Relaxed structures: P-62m TaN(10-11) on Fm-3m Cu(110)

2 cells of TaN(10-11) on 6 of Cu(110), with [1-210] along [1-10]; the film is strained by +0.0% and −2.8% in the plane and +1.0% along its normal. The learned potential PET-MAD placed the film on the substrate, for up to three pairs of terminations. DFT then relaxed up to 6 Å on each side of the interface, with the rest of the substrate held and the rest of the film rigid, and the same atoms of each slab alone.

The interface (60 Cu, 30 N and 30 Ta atoms), relaxed in r2SCAN+rVV10:
120
Lattice="5.0479 0 0 0 10.7081 0 0 0 38.4" pbc="T T F"
Cu 1.266 1.783 7.077
Cu 3.789 1.783 7.077
Cu 1.266 5.352 7.077
Cu 3.789 5.352 7.077
Cu 1.266 8.921 7.077
Cu 3.789 8.921 7.077
Cu 0.004 3.568 8.212
Cu 2.528 3.568 8.212
Cu 0.004 7.137 8.212
Cu 2.528 7.137 8.212
Cu 0.004 10.706 8.212
Cu 2.528 10.706 8.212
Cu 1.267 1.785 9.51
Cu 3.791 1.785 9.51
Cu 1.267 5.354 9.51
Cu 3.791 5.354 9.51
Cu 1.267 8.924 9.51
Cu 3.791 8.924 9.51
Cu 0.001 0 10.745
Cu 2.525 0 10.745
Cu 0.001 3.569 10.745
Cu 2.525 3.569 10.745
Cu 0.001 7.139 10.745
Cu 2.525 7.139 10.745
Cu 1.262 1.785 11.983
Cu 3.786 1.785 11.983
Cu 1.262 5.354 11.983
Cu 3.786 5.354 11.983
Cu 1.262 8.924 11.983
Cu 3.786 8.924 11.983
Cu 5.042 3.55 13.229
Cu 2.515 7.156 13.235
Cu 5.04 7.154 13.239
Cu 2.519 10.706 13.245
Cu 5.04 0.003 13.271
Cu 2.518 3.541 13.257
Cu 1.252 5.353 14.449
Cu 1.251 1.746 14.519
Cu 3.772 1.751 14.525
Cu 3.767 5.344 14.457
Cu 1.243 8.949 14.516
Cu 3.775 8.953 14.502
Cu 5.033 3.529 15.675
Cu 2.516 7.176 15.701
Cu 5.022 7.159 15.722
Cu 2.492 3.531 15.777
Cu 2.506 10.703 15.781
Cu 5.03 10.694 15.87
Cu 3.768 5.338 16.9
Cu 1.252 5.384 16.885
Cu 3.764 8.904 17.046
Cu 1.229 1.76 17.112
Cu 1.214 8.867 17.115
Cu 3.757 1.798 17.152
Cu 0.038 3.669 18.018
Cu 2.545 6.961 18.139
Cu 2.463 10.7 18.196
Cu 2.501 3.632 18.291
Cu 4.973 7.097 18.267
Cu 4.942 0.013 18.421
N 5.046 4.236 19.801
N 2.505 9.631 19.795
Ta 4.044 2.519 20.185
Ta 1.489 7.952 20.221
Ta 4.048 5.798 20.519
N 4.59 0.488 20.591
Ta 1.527 0.419 20.66
N 2.071 5.873 20.657
Ta 1.557 3.864 21.004
Ta 4.064 9.199 21.014
N 2.503 1.958 21.56
N 5.003 7.297 21.569
N 5.047 2.779 22.088
N 2.518 8.141 22.112
Ta 4.062 0.968 22.642
Ta 1.531 6.325 22.645
N 2.068 4.28 23.069
Ta 4.076 4.261 23.062
Ta 1.541 9.624 23.082
N 4.576 9.629 23.075
Ta 1.535 2.241 23.458
Ta 4.051 7.587 23.466
N 2.516 0.415 24.038
N 5.033 5.76 24.028
N 5.042 1.226 24.556
N 2.515 6.577 24.563
Ta 1.53 4.755 25.107
Ta 4.054 10.108 25.11
N 2.06 2.713 25.522
Ta 4.067 2.715 25.525
Ta 1.543 8.069 25.525
N 4.584 8.067 25.522
Ta 1.537 0.668 25.932
Ta 4.061 6.022 25.932
N 5.032 4.2 26.492
N 2.508 9.554 26.492
N 2.508 5.017 27.02
N 5.032 10.371 27.02
Ta 1.533 3.198 27.586
Ta 4.057 8.552 27.586
Ta 4.064 1.13 28.011
N 2.063 1.156 27.991
Ta 1.54 6.484 28.011
N 4.587 6.51 27.991
Ta 4.057 4.475 28.399
Ta 1.533 9.829 28.399
N 5.027 2.653 28.949
N 2.503 8.007 28.949
N 2.487 3.491 29.484
N 5.011 8.845 29.484
Ta 1.551 1.546 30.051
Ta 4.075 6.9 30.051
N 4.622 4.886 30.542
Ta 1.56 5.06 30.457
N 2.098 10.241 30.542
Ta 4.084 10.414 30.457
Ta 4.08 2.845 30.738
Ta 1.556 8.2 30.738
N 5 1.21 31.358
N 2.477 6.564 31.358

The strained slab of P-62m TaN(10-11) alone (30 N and 30 Ta atoms), relaxed in r2SCAN+rVV10:
60
Lattice="5.0479 0 0 0 10.7081 0 0 0 25.6" pbc="T T F"
N 4.992 4.237 6.988
N 2.468 9.591 6.988
Ta 4.066 2.605 7.56
Ta 1.542 7.959 7.56
N 4.593 0.522 7.843
N 2.069 5.876 7.843
Ta 1.538 0.386 7.898
Ta 4.062 5.74 7.898
Ta 1.544 3.853 8.249
Ta 4.068 9.207 8.249
N 2.482 1.932 8.865
N 5.006 7.286 8.865
N 5.022 2.784 9.374
N 2.498 8.138 9.374
Ta 4.04 0.95 9.915
Ta 1.516 6.304 9.915
N 2.034 4.263 10.336
Ta 4.04 4.269 10.338
Ta 1.516 9.623 10.338
N 4.558 9.617 10.336
Ta 1.514 2.233 10.739
Ta 4.038 7.587 10.739
N 2.494 0.409 11.306
N 5.018 5.763 11.306
N 5.02 1.218 11.829
N 2.496 6.572 11.829
Ta 1.509 4.746 12.38
Ta 4.033 10.1 12.38
N 2.038 2.705 12.795
Ta 4.046 2.707 12.798
Ta 1.522 8.061 12.798
N 4.562 8.059 12.795
Ta 1.515 0.66 13.205
Ta 4.039 6.014 13.205
N 5.01 4.192 13.765
N 2.486 9.546 13.765
N 2.487 5.009 14.293
N 5.011 10.363 14.293
Ta 1.511 3.19 14.859
Ta 4.035 8.544 14.859
N 2.041 1.148 15.264
Ta 4.043 1.122 15.284
Ta 1.519 6.476 15.284
N 4.565 6.502 15.264
Ta 4.035 4.467 15.672
Ta 1.511 9.821 15.672
N 5.005 2.645 16.222
N 2.481 7.999 16.222
N 2.465 3.483 16.758
N 4.989 8.837 16.758
Ta 1.53 1.538 17.325
Ta 4.054 6.892 17.325
Ta 1.538 5.052 17.731
Ta 4.062 10.406 17.731
N 4.6 4.878 17.816
N 2.076 10.233 17.816
Ta 4.059 2.837 18.011
Ta 1.535 8.191 18.011
N 4.979 1.202 18.631
N 2.455 6.556 18.631
